Relaxed surfaces of Ru2Si3 (P-4c2)

Miller indices refer to the conventional cell with roughly a = 5.6 Å, c = 8.9 Å. A slab's termination, or an adsorbate's site, needn't be the most stable one. Unless it was free, the lattice is the bulk crystal's, which may come from another functional.

A (110) slab (24 Ru and 36 Si atoms), relaxed in r2SCAN+rVV10 with the first 20 atoms held:
60
Lattice="7.8609 0 0 0 8.8458 0 0 0 25.4641" pbc="T T F"
Si 1.731 0.822 11.14
Si 6.13 3.601 11.14
Ru 3.93 0 11.739
Ru 0 2.211 11.739
Ru 3.93 4.423 11.739
Ru 0 6.634 11.739
Si 2.585 6.634 11.739
Si 5.276 6.634 11.739
Si 6.13 0.822 12.337
Si 1.731 3.601 12.337
Si 3.93 2.211 13.084
Si 7.263 5.245 13.469
Si 0.598 8.024 13.469
Ru 1.965 1.13 13.704
Ru 5.896 3.293 13.704
Ru 1.965 5.553 13.704
Ru 5.896 7.716 13.704
Si 4.529 5.245 13.938
Si 3.332 8.024 13.938
Si 0 2.211 14.324
Si 5.326 0.167 7.563
Si 2.535 4.256 7.563
Si 1.313 6.602 7.742
Si 6.548 6.667 7.742
Ru 3.93 2.211 7.835
Ru 3.93 6.634 7.78
Ru 0.029 4.525 7.893
Ru 7.832 8.744 7.893
Si 2.11 0.935 8.485
Si 5.751 3.488 8.485
Si 0 2.211 8.933
Si 3.298 5.389 9.63
Si 4.563 7.879 9.63
Ru 5.896 1.128 9.792
Ru 1.964 3.295 9.792
Ru 5.843 5.575 9.75
Ru 2.018 7.694 9.75
Si 0.544 5.211 10.019
Si 7.316 8.057 10.019
Si 3.93 2.211 10.366
Si 5.732 0.886 15.03
Si 2.129 3.537 15.03
Ru 3.93 2.211 15.644
Ru 7.858 4.437 15.645
Ru 0.003 8.831 15.645
Ru 3.93 6.634 15.687
Si 6.5 6.613 15.66
Si 1.361 6.655 15.66
Si 2.041 1 16.454
Si 5.819 3.423 16.454
Si 3.778 4.708 16.992
Si 4.083 8.561 16.992
Si 0 2.211 17.097
Ru 5.852 1.127 17.522
Ru 2.008 3.296 17.522
Ru 6.018 5.56 17.581
Ru 1.843 7.709 17.581
Si 0.648 5.472 17.802
Si 7.213 7.796 17.802
Si 3.93 2.211 18.247

A (111) slab (24 Ru and 36 Si atoms), relaxed in r2SCAN+rVV10 with the first 25 atoms held:
60
Lattice="7.8609 0 0 3.9304 9.6797 0 0 0 24.8633" pbc="T T F"
Ru 5.896 2.68 10.38
Si 8.459 2.304 10.47
Si 6.13 0.342 10.837
Si 10.061 6.996 10.802
Ru 3.93 8.509 10.82
Si 4.529 5.034 11.169
Ru 1.965 4.657 11.259
Si 7.263 4.844 11.598
Ru 3.93 0.85 11.717
Si 5.661 9.536 11.93
Si 7.861 7.962 12.049
Ru 5.896 6.722 12.176
Si 2.585 2.871 12.615
Si 5.276 2.871 12.615
Ru 7.861 2.871 12.615
Ru 9.826 8.699 13.055
Si 3.93 7.459 13.182
Si 9.591 5.886 13.3
Ru 3.93 4.892 13.513
Si 7.263 0.898 13.633
Ru 1.965 1.084 13.972
Si 4.529 0.708 14.061
Si 6.13 5.4 14.394
Ru 7.861 6.913 14.411
Si 6.13 8.426 14.429
Si 5.821 8.746 7.331
Ru 3.895 0.316 7.416
Si 2.219 1.9 7.405
Si 7.984 7.533 7.535
Ru 5.892 6.385 7.797
Ru 7.975 2.538 8.224
Si 7.825 0.103 8.251
Si 5.748 1.433 8.311
Si 3.673 6.784 8.619
Ru 9.872 8.466 8.659
Si 6.577 4.442 8.895
Si 9.328 4.485 8.942
Ru 3.96 4.503 9.027
Ru 1.967 0.588 9.532
Si 7.898 9.096 9.687
Si 5.807 7.628 9.762
Ru 7.912 6.511 9.925
Si 3.316 2.553 10.118
Si 8.544 3.272 14.765
Ru 5.845 3.022 14.877
Si 3.333 3.214 15.25
Ru 3.986 8.895 15.278
Si 3.953 6.272 15.544
Si 9.768 7.669 15.57
Ru 9.815 5.111 15.651
Ru 3.931 1.172 16.199
Si 1.452 1.239 16.319
Si 6.56 1.25 16.346
Ru 5.916 6.901 16.578
Si 7.648 8.576 16.622
Si 5.913 4.482 16.787
Ru 7.883 3.213 16.939
Si 7.982 5.707 16.908
Ru 9.895 9.022 17.445
Si 4.206 8.144 17.582

A (211) slab (40 Ru and 60 Si atoms), relaxed in r2SCAN+rVV10 with the first 36 atoms held:
100
Lattice="10.4472 0 0 -4.5325 10.9315 0 0 0 26.1331" pbc="T T F"
Si 6.972 4.73 10.99
Si 3.138 10.875 10.974
Ru 5.746 6.783 11.092
Si 3.925 2.784 11.156
Si 0.112 8.456 11.209
Si -2.359 10.5 11.195
Si 8.875 2.409 11.378
Ru 1.479 6.266 11.398
Si 1.122 3.871 11.497
Ru 9.925 0.283 11.704
Si 3.227 7.908 11.744
Ru 1.085 10.718 11.996
Ru -0.957 4.757 12.289
Si -2.623 7.049 12.251
Ru 5.224 4.24 12.595
Si 6.59 2.049 12.783
Ru -1.31 9.188 12.9
Si 0.9 1.41 13.161
Si 2.845 5.043 13.225
Ru 4.83 8.692 13.193
Si 4.015 0.677 13.383
Si 0.18 6.823 13.367
Ru 2.788 2.731 13.485
Si -3.565 9.663 13.549
Si 7.602 4.404 13.602
Si 5.13 6.448 13.588
Ru 8.969 2.213 13.791
Si 1.385 9.288 13.771
Si 4.079 10.75 13.89
Si 0.27 3.855 14.137
Ru 2.435 7.161 14.097
Ru -1.872 6.666 14.389
Si 4.867 2.997 14.644
Ru 6.533 0.705 14.682
Ru 2.266 0.187 14.988
Si -0.9 8.928 15.176
Si -0.909 4.335 7.337
Ru 1.462 7.954 7.399
Ru 9.588 2.019 7.622
Si 2.173 10.192 7.926
Ru 5.29 1.334 7.962
Ru -1.116 6.458 8.141
Si 3.042 2.117 8.405
Ru 4.723 5.902 8.474
Si -3.722 9.336 8.498
Si 3.665 7.999 8.557
Si -0.334 8.795 8.622
Si 7.627 1.51 8.724
Si 5.013 3.589 8.832
Ru -1.782 10.761 8.792
Si 1.268 6.191 8.862
Si 6.984 6.369 8.943
Ru 4.452 10.286 9.024
Si 0.462 0.738 9.137
Si 0.382 3.162 9.203
Ru 2.483 4.19 9.392
Ru 8.572 3.892 9.543
Si 4.97 0.054 9.807
Ru 1.971 8.903 9.963
Ru -2.27 8.25 10.198
Si -0.888 6.14 10.378
Ru 6.242 2.334 10.51
Si 3.829 5.571 10.697
Ru 1.79 1.817 10.795
Si 5.721 9.069 10.77
Ru 6.135 5.098 15.303
Si 6.624 7.509 15.351
Ru 1.92 4.617 15.579
Si 3.787 8.502 15.582
Si -0.282 0.938 15.661
Si 7.68 3.051 15.662
Si 3.878 5.837 15.84
Si 4.587 0.3 15.904
Si 1.909 2.301 15.94
Ru 5.838 9.599 15.914
Si -1.022 5.399 16.137
Ru 1.454 9.117 16.155
Ru -0.449 3.135 16.445
Si 1.252 6.752 16.355
Ru 5.691 2.592 16.846
Si 7.231 0.546 16.891
Si -2.415 9.809 17.046
Ru -0.909 7.698 17.206
Si 3.52 3.549 17.339
Ru 5.193 7.101 17.319
Ru 3.237 1.038 17.623
Si 6.375 4.765 17.711
Ru 9.324 0.699 17.93
Si 7.447 6.923 17.937
Si 2.866 7.964 17.994
Ru 2.573 5.657 18.107
Si 0.049 9.761 18.079
Si 8.182 2.762 18.224
Si 4.816 9.34 18.186
Si 0.971 1.735 18.284
Si 0.749 4.08 18.383
Ru -1.561 5.063 18.385
Si 5.377 1.047 18.742
Si 0.412 6.408 18.746
Ru 2.409 10.148 18.709

A (111) slab (80 Ru and 120 Si atoms), relaxed in r2SCAN+rVV10 with the first 74 atoms held:
200
Lattice="7.8609 0 0 0 19.3594 0 0 0 32.4145" pbc="T T F"
Ru 1.965 8.699 13.055
Ru 5.896 18.379 13.055
Si 3.93 7.459 13.182
Si 0 17.139 13.182
Si 1.731 5.886 13.3
Si 5.661 15.565 13.3
Ru 3.93 4.892 13.513
Ru 0 14.572 13.513
Si 7.263 0.898 13.633
Si 3.332 10.578 13.633
Ru 1.965 1.084 13.972
Ru 5.896 10.764 13.972
Si 4.529 0.708 14.061
Si 0.598 10.387 14.061
Si 6.13 5.4 14.394
Ru 0 6.913 14.411
Si 6.13 8.426 14.429
Si 2.2 15.08 14.394
Ru 3.93 16.593 14.411
Si 2.2 18.105 14.429
Si 0.598 3.438 14.761
Si 4.529 13.118 14.761
Ru 5.896 3.061 14.851
Ru 1.965 12.741 14.851
Si 3.332 3.248 15.19
Si 7.263 12.927 15.19
Ru 3.93 8.934 15.309
Ru 0 18.613 15.309
Si 1.731 7.94 15.522
Si 5.661 17.62 15.522
Si 3.93 6.367 15.641
Si 0 16.046 15.641
Ru 1.965 5.126 15.768
Ru 5.896 14.806 15.768
Si 1.345 1.275 16.207
Ru 3.93 1.275 16.207
Si 6.516 1.275 16.207
Ru 0 10.955 16.207
Si 2.585 10.955 16.207
Si 5.276 10.955 16.207
Ru 5.896 7.103 16.646
Ru 1.965 16.783 16.646
Si 0 5.863 16.774
Si 3.93 15.543 16.774
Si 5.661 4.29 16.892
Si 1.731 13.969 16.892
Ru 0 3.296 17.105
Ru 3.93 12.976 17.105
Si 7.263 8.982 17.224
Si 3.332 18.662 17.224
Ru 1.965 9.168 17.564
Ru 5.896 18.848 17.564
Si 4.529 8.791 17.653
Si 0.598 18.471 17.653
Si 2.2 3.804 17.985
Ru 3.93 5.317 18.003
Si 2.2 6.83 18.021
Si 6.13 13.484 17.985
Ru 0 14.997 18.003
Si 6.13 16.509 18.021
Ru 1.965 1.466 18.442
Si 4.529 1.842 18.353
Ru 5.896 11.145 18.442
Si 0.598 11.522 18.353
Si 7.263 1.652 18.782
Si 3.332 11.331 18.782
Ru 0 7.338 18.901
Ru 3.93 17.017 18.901
Si 5.661 6.344 19.114
Si 1.731 16.024 19.114
Si 0 4.771 19.233
Si 3.93 14.45 19.233
Ru 5.896 3.53 19.36
Ru 1.965 13.21 19.36
Si 1.907 18.505 7.313
Ru 3.896 0.391 7.457
Si 4.034 17.277 7.549
Si 0.18 7.328 7.601
Ru 5.912 6.384 7.795
Ru 1.935 16.137 7.777
Si 2.59 2.378 7.87
Ru 0.143 2.589 8.245
Si 7.831 0.138 8.317
Si 5.774 1.52 8.275
Si 4.091 9.605 8.34
Ru 3.982 12.138 8.32
Ru 1.971 8.418 8.577
Si 3.69 6.78 8.652
Si 2.058 10.784 8.669
Si 2.65 14.127 8.742
Si 7.594 16.521 8.74
Ru 5.93 18.212 8.68
Si 6.551 4.44 8.766
Ru 3.902 4.458 8.936
Si 1.441 4.566 8.904
Si 5.387 14.206 8.873
Ru 0.012 14.232 8.983
Ru 1.96 0.636 9.562
Ru 5.922 10.274 9.607
Si 5.851 7.753 9.658
Si 0.115 9.172 9.71
Si 3.961 18.822 9.702
Si 1.886 17.346 9.752
Ru 0.055 6.508 9.935
Si 7.347 12.148 9.896
Ru 3.972 16.232 9.911
Si 3.33 2.616 10.256
Ru 5.907 2.774 10.392
Si 4.779 12.218 10.427
Ru 1.922 12.452 10.353
Si 0.632 2.421 10.47
Si 6.162 0.4 10.794
Ru 3.904 8.459 10.798
Ru 7.847 18.135 10.817
Si 2.097 7.08 10.903
Si 6.015 16.755 10.927
Si 4.554 4.982 11.117
Si 0.588 14.694 11.123
Ru 2.006 4.658 11.229
Ru 5.886 14.343 11.241
Si 2.607 10.375 11.289
Si 7.19 4.798 11.443
Si 3.274 14.49 11.421
Ru 3.946 0.862 11.747
Ru 0.041 10.563 11.757
Si 5.668 9.538 11.902
Si 1.674 19.296 11.918
Si 7.834 7.985 12.053
Si 3.891 17.653 12.077
Ru 5.884 6.719 12.154
Ru 1.957 16.38 12.172
Ru 3.902 12.503 12.536
Ru 0 2.893 12.618
Si 5.278 2.873 12.624
Si 6.538 12.546 12.582
Si 1.301 12.586 12.609
Si 2.56 2.92 12.68
Si 2.56 18.99 19.734
Si 1.301 9.323 19.805
Si 6.538 9.363 19.832
Ru 0 19.017 19.796
Si 5.278 19.036 19.79
Ru 3.902 9.407 19.878
Ru 1.957 5.53 20.242
Si 3.891 4.256 20.337
Ru 5.884 15.191 20.26
Si 7.834 13.924 20.361
Si 1.674 2.614 20.496
Si 5.668 12.372 20.513
Ru 3.946 1.688 20.667
Ru 0.041 11.346 20.657
Si 3.274 7.419 20.993
Si 7.19 17.111 20.971
Si 2.607 11.535 21.125
Ru 5.886 7.567 21.173
Ru 2.006 17.252 21.186
Si 0.588 7.216 21.291
Si 4.554 16.927 21.297
Si 6.015 5.154 21.487
Si 2.097 14.829 21.511
Si 6.162 2.15 21.62
Ru 7.847 3.774 21.598
Ru 3.904 13.45 21.616
Si 0.632 0.129 21.945
Si 4.779 9.692 21.988
Ru 5.907 19.136 22.023
Ru 1.922 9.458 22.061
Si 3.33 19.293 22.159
Ru 3.972 5.677 22.504
Si 7.347 9.762 22.519
Ru 0.055 15.401 22.48
Si 3.961 3.088 22.713
Si 1.886 4.563 22.662
Si 0.115 12.738 22.704
Ru 5.922 11.635 22.808
Si 5.851 14.157 22.757
Ru 1.96 1.914 22.853
Ru 0.012 7.677 23.431
Si 5.387 7.703 23.542
Si 1.441 17.344 23.51
Ru 3.902 17.452 23.478
Si 6.551 17.469 23.648
Ru 5.93 3.698 23.734
Si 7.594 5.388 23.675
Si 2.65 7.782 23.673
Si 2.058 11.125 23.745
Ru 1.971 13.492 23.838
Si 3.69 15.129 23.763
Si 5.774 1.03 24.139
Si 7.831 2.411 24.097
Ru 3.982 9.771 24.094
Si 4.091 12.305 24.075
Ru 0.143 19.321 24.17
Si 2.59 0.172 24.545
Ru 1.935 5.772 24.637
Ru 5.912 15.525 24.619
Si 0.18 14.581 24.814
Si 4.034 4.632 24.865
Ru 3.896 2.159 24.957
Si 1.907 3.405 25.102

A (100) slab (32 Ru and 48 Si atoms), relaxed in r2SCAN+rVV10 with the first 28 atoms held:
80
Lattice="8.8458 0 0 0 11.1169 0 0 0 25.5369" pbc="T T F"
Ru 3.293 0 11.636
Ru 7.716 0 11.636
Ru 0 2.779 11.636
Ru 4.423 2.779 11.636
Ru 3.293 5.558 11.636
Ru 7.716 5.558 11.636
Ru 0 8.338 11.636
Ru 4.423 8.338 11.636
Si 2.211 1.828 12.587
Si 6.634 3.731 12.587
Si 2.211 7.386 12.587
Si 6.634 9.289 12.587
Si 5.245 0.801 12.768
Si 0.822 4.758 12.768
Si 5.245 6.359 12.768
Si 0.822 10.316 12.768
Si 8.024 1.647 13.614
Si 3.601 3.912 13.614
Si 8.024 7.205 13.614
Si 3.601 9.47 13.614
Ru 2.211 0 14.415
Ru 6.634 0 14.415
Ru 1.13 2.779 14.415
Ru 5.553 2.779 14.415
Ru 2.211 5.558 14.415
Ru 6.634 5.558 14.415
Ru 1.13 8.338 14.415
Ru 5.553 8.338 14.415
Si 0.018 0.471 8.244
Si 7.558 2.452 8.205
Si 3.135 3.107 8.205
Si 4.441 5.088 8.244
Si 7.891 7.454 8.277
Si 3.468 9.222 8.277
Ru 6.559 0.249 8.932
Ru 1.001 2.594 8.902
Ru 5.424 2.964 8.902
Ru 2.136 5.309 8.932
Ru 6.593 5.665 8.933
Ru 1.2 8.216 8.94
Ru 5.623 8.459 8.94
Ru 2.17 11.011 8.933
Si 4.165 1.063 9.509
Si 8.588 4.496 9.509
Si 3.564 7.156 9.533
Si 7.987 9.519 9.533
Si 0.963 6.43 10.586
Si 5.386 10.246 10.586
Si 0.979 0.837 10.661
Si 6.663 1.944 10.694
Si 2.241 3.614 10.694
Si 5.402 4.722 10.661
Si 6.615 7.398 10.708
Si 2.192 9.277 10.708
Si 3.728 1.538 15.245
Si 8.151 4.021 15.245
Si 3.52 7.292 15.239
Si 7.943 9.383 15.239
Si 6.838 1.849 16.12
Si 2.415 3.71 16.12
Si 0.86 6.437 16.09
Si 5.283 10.239 16.09
Si 0.875 0.681 16.234
Si 5.298 4.878 16.234
Si 6.48 7.248 16.363
Si 2.057 9.427 16.363
Ru 8.789 8.3 17.14
Ru 4.366 8.375 17.14
Ru 3.354 0.098 17.157
Ru 0.057 2.763 17.184
Ru 4.48 2.796 17.184
Ru 7.777 5.461 17.157
Ru 3.164 5.646 17.171
Ru 7.587 11.029 17.171
Si 2.234 2.059 17.946
Si 6.657 3.5 17.946
Si 5.518 0.779 17.98
Si 1.095 4.779 17.98
Si 2.178 7.631 18.003
Si 6.6 9.044 18.003

A (210) slab (40 Ru and 60 Si atoms), relaxed in r2SCAN+rVV10 with the first 36 atoms held:
100
Lattice="8.8458 0 0 0 12.4291 0 0 0 26.2276" pbc="T T F"
Si 3.601 3.141 11.547
Ru 2.211 4.972 11.527
Ru 6.634 4.972 11.527
Si 3.601 6.803 11.507
Si 2.211 9.126 11.493
Ru 3.293 11.186 11.527
Ru 7.716 11.186 11.527
Si 2.211 0.817 11.56
Si 5.245 12.409 12.182
Si 6.634 7.424 12.344
Si 8.024 1.115 12.56
Si 0.822 6.424 12.641
Ru 1.13 2.486 12.77
Ru 5.553 2.486 12.77
Ru 0 8.7 12.77
Ru 4.423 8.7 12.77
Si 0.822 10.976 12.898
Si 8.024 3.857 12.979
Si 6.634 9.977 13.195
Si 5.245 4.992 13.358
Ru 2.211 0 14.013
Ru 6.634 0 14.013
Si 3.601 1.831 13.992
Si 2.211 4.154 13.979
Ru 3.293 6.215 14.013
Ru 7.716 6.215 14.013
Si 2.211 8.275 14.046
Si 3.601 10.598 14.033
Si 5.245 7.437 14.667
Si 6.634 2.452 14.83
Si 8.024 8.572 15.046
Si 0.822 1.453 15.127
Ru 0 3.729 15.256
Ru 4.423 3.729 15.256
Ru 1.13 9.943 15.256
Ru 5.553 9.943 15.256
Si 6.682 5.269 7.417
Si 7.823 11.396 7.623
Ru 5.6 0.015 7.944
Ru 4.592 6.212 7.923
Si 7.818 1.427 8.016
Ru 8.813 6.235 7.967
Si 6.624 7.631 8.046
Ru 1.005 12.424 7.992
Si 1.071 4.026 8.2
Si 0.223 8.691 8.345
Si 4.482 10.184 8.258
Si 5.353 2.432 8.37
Si 3.265 12.118 8.825
Ru 7.65 3.672 8.933
Ru 6.685 9.866 8.924
Ru 3.344 3.678 9.029
Si 2.342 5.864 8.998
Ru 2.247 9.896 9.044
Si 2.037 1.784 9.09
Si 3.518 7.965 9.117
Si 5.285 4.875 9.631
Si 6.605 0.036 9.94
Si 7.886 6.261 10.046
Si 0.841 11.416 10.138
Ru 4.418 1.236 10.325
Ru 8.794 1.291 10.329
Ru 1.132 7.459 10.343
Ru 5.605 7.497 10.302
Si 7.932 8.801 10.587
Si 6.588 2.502 10.685
Si 0.339 3.753 10.776
Si 5.318 9.983 10.892
Si 0.849 5.95 15.441
Si 7.946 11.274 15.569
Si 6.688 4.929 15.687
Si 5.258 0.021 15.837
Si 3.497 9.415 16.306
Ru 3.289 1.265 16.43
Si 4.125 6.065 16.411
Ru 7.706 1.208 16.512
Si 2.177 3.336 16.548
Ru 2.203 7.5 16.452
Si 2.173 11.65 16.505
Ru 6.438 7.417 16.578
Si 5.399 2.432 16.996
Si 0.424 8.726 17.441
Si 6.344 9.844 17.583
Ru 4.388 11.249 17.674
Si 0.925 0.981 17.784
Si 7.981 3.621 17.766
Ru 5.675 4.883 17.756
Ru 1.137 5.063 17.766
Ru 0.063 11.129 17.755
Si 7.908 6.227 18.118
Si 6.654 12.303 18.244
Si 3.48 4.406 18.505
Ru 4.087 8.636 18.461
Si 4.231 1.054 18.738
Si 2.58 6.818 18.651
Si 2.356 10.33 18.708
Ru 6.435 2.093 18.94
Ru 2.357 2.443 18.854
Si 5.671 6.94 18.927
Ru 7.546 8.469 18.942

A (302) slab (48 Ru and 72 Si atoms), relaxed in r2SCAN+rVV10 with the first 40 atoms held:
120
Lattice="5.5585 0 0 0 28.7719 0 0 0 23.7147" pbc="T T F"
Si 0.801 12.36 10.628
Si 4.758 26.746 10.628
Si 3.912 0.864 10.922
Ru 2.779 2.974 10.937
Ru 0 10.122 10.918
Si 1.647 15.25 10.922
Ru 2.779 17.36 10.937
Ru 0 24.508 10.918
Si 0.801 7.405 11.008
Si 4.758 21.791 11.008
Si 3.912 5.563 11.153
Si 1.647 19.949 11.153
Si 3.731 13.572 11.332
Si 1.828 27.958 11.332
Ru 0 3.971 11.355
Si 3.731 8.757 11.378
Ru 2.779 11.164 11.355
Ru 0 18.357 11.355
Si 1.828 23.143 11.378
Ru 2.779 25.55 11.355
Si 0.801 2.053 12.337
Si 4.758 16.439 12.337
Si 1.647 4.944 12.631
Ru 2.779 7.053 12.646
Ru 0 14.202 12.627
Si 3.912 19.33 12.631
Ru 2.779 21.439 12.646
Ru 0 28.588 12.627
Si 4.758 11.485 12.717
Si 0.801 25.871 12.717
Si 1.647 9.642 12.862
Si 3.912 24.028 12.862
Si 3.731 3.265 13.041
Si 1.828 17.651 13.041
Ru 2.779 0.858 13.064
Ru 0 8.051 13.064
Si 1.828 12.837 13.087
Ru 2.779 15.244 13.064
Ru 0 22.437 13.064
Si 3.731 27.223 13.087
Si 0.694 4.391 7.435
Si 4.865 18.777 7.435
Ru 5.525 2.178 7.635
Ru 0.034 16.564 7.635
Si 1.169 7.818 7.727
Ru 2.989 9.402 7.691
Si 1.958 11.561 7.75
Si 4.389 22.204 7.727
Ru 2.57 23.788 7.691
Si 3.6 25.947 7.75
Si 3.479 5.472 7.812
Si 2.079 19.857 7.812
Si 1.557 0.469 7.863
Si 4.001 14.855 7.863
Ru 2.653 3.072 8.041
Ru 0.224 10.012 7.976
Ru 2.906 17.458 8.041
Ru 5.335 24.398 7.976
Si 3.806 0.841 8.264
Si 1.753 15.227 8.264
Si 4.667 8.361 9.066
Si 4.093 11.291 9.068
Si 0.892 22.747 9.066
Si 1.466 25.677 9.068
Si 4.565 3.637 9.225
Ru 5.498 6.038 9.159
Ru 2.728 13.27 9.222
Si 0.993 18.023 9.225
Ru 0.06 20.424 9.159
Ru 2.83 27.656 9.222
Ru 5.52 14.302 9.608
Ru 0.039 28.688 9.608
Si 0.97 2.099 9.745
Si 1.871 4.755 9.664
Ru 2.743 7.075 9.653
Si 1.918 9.535 9.666
Si 4.588 16.485 9.745
Si 3.687 19.141 9.664
Ru 2.816 21.461 9.653
Si 3.641 23.921 9.666
Si 4.729 6.141 14.133
Si 0.83 20.527 14.133
Ru 0.006 3.88 14.336
Si 3.781 8.872 14.276
Ru 5.553 18.266 14.336
Si 1.777 23.258 14.276
Si 4.727 1.276 14.371
Ru 2.777 11.081 14.37
Si 0.832 15.662 14.371
Ru 2.782 25.466 14.37
Si 1.789 7.273 14.743
Si 3.77 21.659 14.743
Si 1.901 2.535 14.776
Ru 2.767 4.892 14.797
Ru 0.025 12.079 14.789
Si 3.657 16.921 14.776
Ru 2.792 19.278 14.797
Ru 5.533 26.465 14.789
Si 4.392 14.113 15.004
Si 1.167 28.498 15.004
Si 0.903 9.899 15.342
Si 4.656 24.285 15.342
Si 1.941 13.075 15.729
Si 3.618 27.461 15.729
Ru 5.445 7.8 15.933
Ru 0.113 22.186 15.933
Ru 2.998 0.914 15.992
Ru 2.561 15.3 15.992
Si 0.708 5.479 16.084
Si 4.85 19.865 16.084
Si 3.949 3.118 16.17
Si 4.33 10.56 16.201
Si 1.609 17.504 16.17
Si 1.229 24.946 16.201
Ru 0.306 1.659 16.256
Ru 2.722 8.792 16.326
Ru 5.253 16.045 16.256
Ru 2.836 23.178 16.326
Si 3.492 6.572 16.45
Si 2.066 20.958 16.45

A (201) slab (32 Ru and 48 Si atoms), relaxed in r2SCAN+rVV10 with the first 30 atoms held:
80
Lattice="5.5585 0 0 0 18.5443 0 0 0 25.0519" pbc="T T F"
Si 0.801 8.051 10.697
Ru 2.779 11.826 10.696
Si 3.731 9.431 10.94
Ru 2.779 3.631 11.034
Si 3.912 6.229 11.011
Si 3.912 1.529 11.213
Si 4.758 17.169 11.187
Ru 0 4.663 11.358
Ru 0 14.967 11.683
Si 1.828 18.44 11.777
Si 4.758 12.27 12.022
Ru 2.779 16.045 12.021
Si 1.647 10.449 12.337
Si 1.828 13.65 12.266
Ru 2.779 7.851 12.36
Si 0.801 2.844 12.513
Si 1.647 5.749 12.539
Ru 0 8.883 12.684
Ru 0 0.643 13.008
Si 3.731 4.115 13.102
Ru 2.779 1.72 13.347
Si 0.801 16.49 13.348
Si 3.731 17.87 13.592
Ru 2.779 12.07 13.686
Si 3.912 14.668 13.663
Si 4.758 7.063 13.839
Si 3.912 9.969 13.865
Ru 0 13.102 14.01
Ru 0 4.862 14.334
Si 1.828 8.335 14.428
Si 0.682 4.804 7.445
Ru 0.178 10.634 7.64
Ru 5.523 2.573 7.812
Si 3.448 5.865 7.766
Ru 2.648 3.483 8.14
Si 1.58 0.926 8.218
Ru 2.559 13.882 8.548
Si 3.601 16.051 8.48
Si 3.823 1.282 8.567
Si 4.802 8.854 8.642
Si 4.377 12.229 8.666
Ru 5.354 14.53 8.756
Ru 5.455 6.521 9.045
Si 1.872 9.963 9.091
Si 4.554 4.164 9.266
Ru 2.77 7.64 9.367
Si 1.854 5.334 9.624
Si 1.407 15.982 9.742
Ru 2.826 17.937 9.695
Si 0.947 2.682 9.928
Ru 0.044 0.455 9.986
Si 0.843 12.972 10.014
Ru 0.032 10.725 10.438
Si 3.651 14.211 10.499
Si 4.703 2.297 14.61
Ru 2.79 5.931 14.63
Si 1.887 3.559 14.869
Ru 2.781 16.235 15.04
Si 1.791 14.012 15.139
Si 0.85 11.273 15.222
Si 1.092 0.828 15.44
Ru 5.53 17.272 15.355
Ru 0.023 9.012 15.748
Si 3.787 12.469 15.743
Si 0.834 6.509 15.95
Ru 2.814 10.077 16.031
Si 4.667 15.12 16.079
Si 3.612 18.422 16.124
Si 3.691 7.693 16.231
Ru 2.936 2.109 16.295
Si 3.965 4.467 16.366
Ru 0.219 2.915 16.528
Ru 0.128 13.083 16.892
Si 1.232 15.864 16.884
Ru 2.855 14.119 17.189
Si 4.875 10.805 17.251
Ru 2.518 6.157 17.483
Si 1.648 8.402 17.52
Si 2.096 11.92 17.512
Si 2.08 3.824 17.724

A (100) slab (16 Ru and 24 Si atoms), relaxed in r2SCAN+rVV10 with the first 16 atoms held:
40
Lattice="5.5585 0 0 0 8.8458 0 0 0 24.691" pbc="T T F"
Ru 2.779 0 10.79
Ru 0 3.293 10.79
Ru 2.779 4.423 10.79
Ru 0 7.716 10.79
Si 3.731 2.211 11.741
Si 1.828 6.634 11.741
Si 0.801 0.822 11.923
Si 4.758 5.245 11.923
Si 1.647 3.601 12.768
Si 3.912 8.024 12.768
Ru 2.779 1.13 13.569
Ru 0 2.211 13.569
Ru 2.779 5.553 13.569
Ru 0 6.634 13.569
Si 3.912 3.601 14.37
Si 1.647 8.024 14.37
Si 2.062 3.49 7.655
Si 3.497 7.913 7.655
Ru 2.905 1.254 8.095
Ru 0.197 2.118 8.114
Ru 2.653 5.677 8.095
Ru 5.361 6.541 8.114
Si 4.444 4.091 8.521
Si 1.115 8.514 8.521
Si 4.685 0.965 9.739
Si 0.874 5.388 9.739
Si 1.881 2.19 9.92
Si 3.677 6.613 9.92
Si 4.711 0.594 15.014
Si 0.847 5.016 15.014
Si 1.853 2.257 15.42
Si 3.706 6.679 15.42
Ru 2.74 0.007 16.325
Ru 2.819 4.429 16.325
Ru 5.524 3.276 16.355
Ru 0.034 7.699 16.355
Si 0.579 1.038 17.169
Si 3.624 2.11 17.178
Si 4.979 5.461 17.169
Si 1.934 6.533 17.178
